Relaxed structures from a DFT study of the aqueous equilibrium [Ni(C3H4N2)(H2O)5]²⁺ ⇌ [Ni(C3H4N2)(OH)(H2O)4]⁺ + H⁺; ligand, in any protonation state: pyrazole

They can include metastable forms and fragments. Learned potentials proposed many of the starting structures.

A dissolved species (3 C, 14 H, 2 N, 1 Ni and 5 O atoms, charge +2, triplet), relaxed in B3LYP-D4 in a continuum of water:
25
pbc="F F F"
Ni -0.187 0.169 0.817
C -0.414 0.069 -2.278
C 0.352 -0.327 -3.39
C 1.541 -0.806 -2.852
N 1.443 -0.684 -1.513
N 0.264 -0.156 -1.146
H -1.412 0.5 -2.239
H 0.078 -0.27 -4.441
H 2.436 -1.218 -3.314
O 1.696 -0.623 1.347
O -0.577 0.521 2.851
O -2.066 0.973 0.348
O 0.688 2.073 0.75
O -0.994 -1.759 1
H 2.121 -0.933 -0.793
H 2.264 -0.012 1.844
H 1.653 -1.434 1.88
H -1.52 0.516 3.083
H -0.16 -0.116 3.454
H -2.808 0.408 0.618
H -2.24 1.838 0.755
H 0.554 2.539 -0.092
H 0.365 2.68 1.435
H -1.405 -2.095 0.186
H -1.672 -1.854 1.689

A dissolved species (3 C, 14 H, 2 N, 1 Ni and 5 O atoms, charge +2, triplet), relaxed in B3LYP-D4 in a continuum of water:
25
pbc="F F F"
Ni 0.751 -0.393 0.186
C -2.944 1.211 -0.901
C -2.306 2.438 -0.758
C -0.988 2.117 -0.381
N -0.84 0.789 -0.302
N -2.033 0.258 -0.62
H -3.963 0.949 -1.179
H -2.733 3.426 -0.906
H -0.148 2.773 -0.165
O 1.365 -0.5 -1.817
O 0.273 -0.294 2.227
O 2.013 1.26 0.442
O 2.373 -1.647 0.642
O -0.476 -2.091 -0.065
H 2.119 -2.528 0.963
H -0.669 -0.142 2.411
H -0.154 -2.73 -0.722
H 0.645 -0.453 -2.467
H 2.313 1.381 1.358
H 0.511 -1.087 2.735
H 1.857 -1.31 -2.033
H -2.141 -0.756 -0.62
H -0.624 -2.604 0.746
H 2.823 1.224 -0.092
H 2.977 -1.292 1.315

A dissolved species (3 C, 14 H, 2 N, 1 Ni and 5 O atoms, charge +2, triplet), relaxed in B3LYP-D4 in a continuum of water:
25
pbc="F F F"
Ni 0.748 -0.399 0.193
C -2.942 1.212 -0.902
C -2.302 2.437 -0.755
C -0.987 2.114 -0.372
N -0.841 0.786 -0.292
N -2.033 0.257 -0.617
H -3.96 0.951 -1.183
H -2.727 3.426 -0.903
H -0.147 2.769 -0.151
O 1.365 -0.5 -1.81
O 0.274 -0.309 2.234
O 2.012 1.253 0.448
O 2.364 -1.665 0.638
O -0.478 -2.096 -0.068
H 2.116 -2.5 1.068
H -0.666 -0.15 2.418
H -0.152 -2.723 -0.735
H 0.659 -0.352 -2.46
H 2.346 1.357 1.354
H 0.503 -1.11 2.733
H 1.772 -1.346 -2.058
H -2.143 -0.757 -0.617
H -0.618 -2.621 0.737
H 2.802 1.233 -0.117
H 3.035 -1.266 1.217

A dissolved species with 12 outer waters (3 C, 38 H, 2 N, 1 Ni and 17 O atoms, charge +2, triplet), relaxed in B3LYP-D4 in a continuum of water:
61
pbc="F F F"
Ni 0.303 0.506 0.366
C -3.448 2.056 -0.615
C -2.839 3.299 -0.484
C -1.503 3.011 -0.137
N -1.322 1.69 -0.061
N -2.503 1.13 -0.354
H -4.465 1.767 -0.87
H -3.295 4.276 -0.624
H -0.677 3.689 0.062
O 0.589 0.264 -1.699
O 0.052 0.714 2.444
O 1.578 2.182 0.371
O 2.044 -0.667 0.78
O -0.963 -1.15 0.267
H 1.885 -1.581 1.133
H -0.828 1.098 2.681
H -0.629 -1.855 -0.334
H -0.111 -0.275 -2.148
H 2.198 2.097 1.123
H 0.121 -0.141 2.938
H 1.463 -0.137 -1.916
H -2.572 0.112 -0.338
H -1.301 -1.604 1.076
H 2.146 2.26 -0.439
H 2.535 -0.194 1.484
O -2.385 1.761 3.105
H -2.643 2.461 2.483
H -3.074 1.085 3.004
O -0.108 -3.03 -1.592
H 0.85 -2.949 -1.717
H -0.505 -2.488 -2.307
O -1.342 -1.022 -3.12
H -2.217 -0.891 -2.725
H -1.287 -0.365 -3.863
O 1.658 -3.104 1.876
H 0.948 -3.683 1.489
H 2.438 -3.665 2
O 0.471 2.514 -3.205
H 0.453 1.755 -2.571
H -0.035 3.218 -2.77
O 3.195 -0.472 -1.703
H 3.659 -1.243 -2.063
H 2.991 -0.677 -0.761
O 3.093 2.35 -1.902
H 3.259 1.387 -1.982
H 2.356 2.527 -2.519
O -0.459 -4.464 0.867
H -0.486 -4.091 -0.035
H -1.104 -3.928 1.377
O -1.083 0.982 -4.946
H -0.525 1.606 -4.423
H -0.564 0.782 -5.74
O -1.871 -2.571 2.403
H -2.759 -2.448 2.77
H -1.231 -2.278 3.094
O 0.304 -1.669 3.748
H 0.592 -1.733 4.67
H 0.916 -2.235 3.216
O 2.797 1.261 2.687
H 3.36 1.529 3.428
H 1.88 1.239 3.025

A dissolved species (3 C, 13 H, 2 N, 1 Ni and 5 O atoms, charge +1, triplet), relaxed in B3LYP-D4 in a continuum of water:
24
pbc="F F F"
Ni 0.453 0.062 0.805
C -1.149 -1.242 -1.525
C -1.702 -0.813 -2.738
C -1.392 0.558 -2.783
N -0.708 0.913 -1.681
N -0.562 -0.194 -0.914
H -1.141 -2.232 -1.068
H -2.244 -1.404 -3.473
H -1.627 1.295 -3.551
O 2.291 -0.461 -0.116
O 0.672 2.076 0.186
O -1.317 0.468 1.892
O 1.506 0.485 2.586
O 0.316 -1.938 1.467
H 2.217 -0.435 -1.084
H 3.028 0.134 0.099
H 0.124 1.962 -0.659
H 0.18 2.697 0.745
H -2.01 0.86 1.336
H -1.192 1.092 2.625
H 1.995 -0.277 2.936
H 2.164 1.192 2.496
H 0.702 -2.565 0.833
H -0.601 -2.232 1.586

A dissolved species (3 C, 11 H, 2 N, 1 Ni and 4 O atoms, charge +1, triplet), relaxed in B3LYP-D4 in a continuum of water:
21
pbc="F F F"
Ni -1.176 0.278 0.56
C 1.789 0.328 -0.335
C 2.661 -0.465 -1.106
C 1.891 -1.546 -1.519
N 0.656 -1.365 -1.007
N 0.577 -0.234 -0.287
H 1.976 1.268 0.18
H 3.708 -0.276 -1.33
H 2.125 -2.416 -2.128
O -2.397 -1.098 -0.006
O -0.918 -0.774 2.368
O -0.434 1.954 1.581
O -1.781 1.654 -0.913
H -0.167 -1.958 -1.104
H -2.752 -0.927 -0.889
H -0.001 -0.808 2.688
H -1.186 -1.702 2.265
H -0.435 1.877 2.549
H -0.898 2.786 1.388
H -1.055 2.194 -1.267
H -2.184 1.23 -1.689

A dissolved species (3 C, 13 H, 2 N, 1 Ni and 5 O atoms, charge +1, triplet), relaxed in B3LYP-D4 in a continuum of water:
24
pbc="F F F"
Ni -0.603 -0.348 -0.653
C 1.669 2.05 1.794
C 2.22 0.895 2.345
C 1.589 -0.166 1.664
N 0.721 0.319 0.77
N 0.782 1.655 0.861
H 1.843 3.105 1.998
H 2.971 0.831 3.128
H 1.721 -1.24 1.778
O -0.193 -2.413 -0.252
O 0.966 -0.486 -2.105
O -2.168 -0.515 0.792
O -0.999 1.563 -1.131
O -1.999 -1.081 -2.084
H -1.932 1.752 -0.958
H 1.566 0.276 -2.054
H -2.18 -0.42 -2.772
H 0.753 -2.603 -0.151
H -3.051 -0.483 0.389
H 0.629 -0.477 -3.015
H -0.6 -2.711 0.578
H 0.149 2.154 0.207
H -1.7 -1.873 -2.561
H -2.156 0.217 1.431

A dissolved species (3 C, 13 H, 2 N, 1 Ni and 5 O atoms, charge +1, triplet), relaxed in B3LYP-D4 in a continuum of water:
24
pbc="F F F"
Ni -0.037 -0.594 -0.7
C 0.418 1.24 2.953
C 0.005 2.431 2.362
C -0.236 2.1 1.013
N 0.015 0.802 0.811
N 0.408 0.299 1.99
H 0.713 1.001 3.973
H -0.106 3.402 2.839
H -0.574 2.73 0.193
O -0.73 0.866 -2.105
O 0.519 -1.996 0.625
O 1.941 -0.083 -1.319
O -0.022 -2.001 -2.307
O -2.104 -1.021 -0.361
H 0.633 -0.714 1.967
H -1.526 0.596 -2.591
H -0.073 1.07 -2.79
H 1.37 -2.374 0.362
H 2.539 0.084 -0.572
H 2.362 -0.798 -1.824
H -0.8 -1.967 -2.887
H 0.004 -2.912 -1.972
H -2.526 -0.328 0.174
H -2.194 -1.83 0.167

A dissolved species (3 C, 11 H, 2 N, 1 Ni and 4 O atoms, charge +1, triplet), relaxed in B3LYP-D4 in a continuum of water:
21
pbc="F F F"
Ni 0.722 0.689 0.074
C -2.609 -1.199 -1.2
C -3.02 -1.237 0.146
C -1.983 -0.6 0.833
N -1.038 -0.217 -0.054
N -1.42 -0.588 -1.303
H -3.115 -1.581 -2.087
H -3.933 -1.662 0.558
H -1.869 -0.399 1.898
O 0.513 1.229 2.072
O 2.245 2.078 -0.009
O 0.727 0.644 -2.005
O 1.95 -0.928 0.407
H 0.119 0.558 2.654
H 1.332 1.505 2.516
H 2.868 2.097 0.737
H 2.793 2.039 -0.809
H -0.112 0.08 -2.105
H 1.459 0.138 -2.393
H 1.558 -1.768 0.113
H 2.811 -0.876 -0.041

A dissolved species (3 C, 11 H, 2 N, 1 Ni and 4 O atoms, charge +1, triplet), relaxed in B3LYP-D4 in a continuum of water:
21
pbc="F F F"
Ni -0.81 -0.486 0.411
C 2.252 0.355 -2.073
C 3.045 0.512 -0.92
C 2.165 0.25 0.132
N 0.947 -0.041 -0.377
N 0.998 0.026 -1.732
H 2.531 0.464 -3.122
H 4.098 0.777 -0.86
H 2.334 0.253 1.209
O -2.467 -1.523 1.055
O -0.145 -0.61 2.394
O -1.586 1.391 0.732
O -1.453 -0.757 -1.551
H -2.762 -1.339 1.962
H -3.259 -1.452 0.497
H 0.737 -1.005 2.501
H -0.08 0.266 2.809
H -2.551 1.448 0.631
H -1.224 2.061 0.128
H -0.602 -0.428 -1.993
H -2.167 -0.162 -1.831

A dissolved species (3 C, 13 H, 2 N, 1 Ni and 5 O atoms, charge +1, triplet), relaxed in B3LYP-D4 in a continuum of water:
24
pbc="F F F"
Ni 0.454 0.07 0.802
C -1.154 -1.231 -1.526
C -1.707 -0.8 -2.738
C -1.393 0.569 -2.785
N -0.707 0.923 -1.684
N -0.563 -0.184 -0.916
H -1.149 -2.22 -1.068
H -2.253 -1.39 -3.472
H -1.627 1.307 -3.553
O 2.291 -0.451 -0.121
O 0.676 2.083 0.183
O -1.313 0.469 1.895
O 1.511 0.506 2.578
O 0.314 -1.932 1.462
H 2.227 -0.396 -1.089
H 3.032 0.13 0.117
H 0.128 1.969 -0.663
H 0.184 2.705 0.74
H -2.015 0.841 1.337
H -1.193 1.108 2.616
H 1.782 -0.288 3.067
H 2.328 1.011 2.438
H 0.749 -2.553 0.855
H -0.604 -2.243 1.525

A dissolved species with 12 outer waters (3 C, 37 H, 2 N, 1 Ni and 17 O atoms, charge +1, triplet), relaxed in B3LYP-D4 in a continuum of water:
60
pbc="F F F"
Ni -0.451 -0.252 -0.601
C -1.862 -1.212 -3.199
C -2.378 -0.645 -4.375
C -2.201 0.731 -4.19
N -1.621 0.967 -2.992
N -1.419 -0.237 -2.39
H -1.788 -2.258 -2.903
H -2.815 -1.158 -5.229
H -2.461 1.56 -4.849
O 1.424 -0.653 -1.579
O -0.168 1.86 -0.928
O -2.254 0.064 0.475
O 0.66 0.024 1.176
O -0.768 -2.297 -0.292
H 1.438 -0.19 -2.454
H 2.146 -0.234 -1.054
H -0.689 1.907 -1.773
H -0.645 2.442 -0.29
H -2.799 0.728 -0.008
H -2.055 0.481 1.339
H 0.796 -0.761 1.781
H 1.56 0.353 0.955
H 0.045 -2.822 -0.46
H -1.055 -2.517 0.632
O -1.097 1.505 2.642
H -1.312 2.308 2.122
H -0.349 1.084 2.153
O 0.004 1.524 5.144
H 0.473 2.362 5.277
H -0.416 1.603 4.25
O 2.325 2.708 -1.722
H 2.313 2.23 -2.572
H 1.416 2.531 -1.38
O 1.306 0.917 -3.808
H 0.35 1.116 -3.752
H 1.447 0.578 -4.705
O -1.774 3.395 0.702
H -2.527 3.104 0.138
H -1.74 4.361 0.633
O 2.906 -3.464 1.544
H 2.567 -3.398 0.619
H 3.792 -3.073 1.518
O 3.066 0.797 0.066
H 2.999 1.578 -0.54
H 4.004 0.676 0.275
O 1.74 -3.271 -0.944
H 1.918 -3.908 -1.653
H 1.771 -2.375 -1.358
O -3.438 2.049 -1.033
H -4.363 2.088 -1.318
H -2.908 1.822 -1.833
O 1.031 -1.982 2.87
H 1.336 -1.565 3.715
H 1.774 -2.52 2.499
O 1.719 -0.621 5.126
H 1.571 -1.099 5.956
H 1.105 0.156 5.162
O -1.47 -2.794 2.282
H -0.57 -2.573 2.632
H -1.609 -3.728 2.501

A dissolved species with 12 outer waters (3 C, 37 H, 2 N, 1 Ni and 17 O atoms, charge +1, triplet), relaxed in B3LYP-D4 in a continuum of water:
60
pbc="F F F"
Ni 0.097 -0.219 0.106
C -0.044 2.855 3.024
C -0.011 3.676 1.902
C 0.009 2.785 0.812
N -0.014 1.519 1.242
N -0.04 1.581 2.584
H -0.071 3.079 4.089
H 0.001 4.762 1.875
H 0.039 3.003 -0.252
O -0.727 0.856 -1.555
O 0.853 -1.339 1.637
O 2.072 0.438 -0.495
O 0.277 -1.846 -1.286
O -1.836 -0.955 0.553
H -0.098 0.719 3.15
H -1.077 0.214 -2.212
H -0.028 1.388 -2.017
H 0.844 -2.269 1.365
H 2.668 0.267 0.27
H 2.406 -0.162 -1.206
H -0.529 -1.934 -1.84
H 0.479 -2.714 -0.856
H -2.559 -0.815 -0.099
H -2.213 -0.678 1.421
O 2.664 -1.312 -2.522
H 1.742 -1.584 -2.31
H 2.604 -0.723 -3.305
O -0.367 -0.942 3.828
H 0.141 -1.231 4.598
H 0.154 -1.216 2.979
O -3.133 2.085 -0.806
H -3.158 2.168 0.178
H -2.22 1.788 -1.018
O 3.78 -2.727 -0.29
H 3.753 -2.043 0.419
H 3.582 -2.232 -1.11
O 1.327 -3.908 0.102
H 2.257 -3.594 -0.037
H 1.318 -4.84 -0.163
O -1.882 -1.292 -2.877
H -2.072 -1.44 -3.815
H -2.745 -1.105 -2.438
O 3.338 -0.732 1.607
H 3.702 -0.493 2.471
H 2.355 -0.993 1.744
O -3.892 -0.458 -1.261
H -3.798 0.523 -1.123
H -4.808 -0.69 -1.05
O -2.821 -0.22 3.016
H -2.013 -0.528 3.498
H -3.557 -0.76 3.341
O 1.388 2.244 -2.534
H 1.743 1.733 -3.294
H 1.846 1.861 -1.758
O 2.395 0.579 -4.574
H 3.209 0.86 -5.021
H 1.78 0.356 -5.291
O -3.333 2.299 1.952
H -3.12 1.442 2.385
H -2.655 2.915 2.27
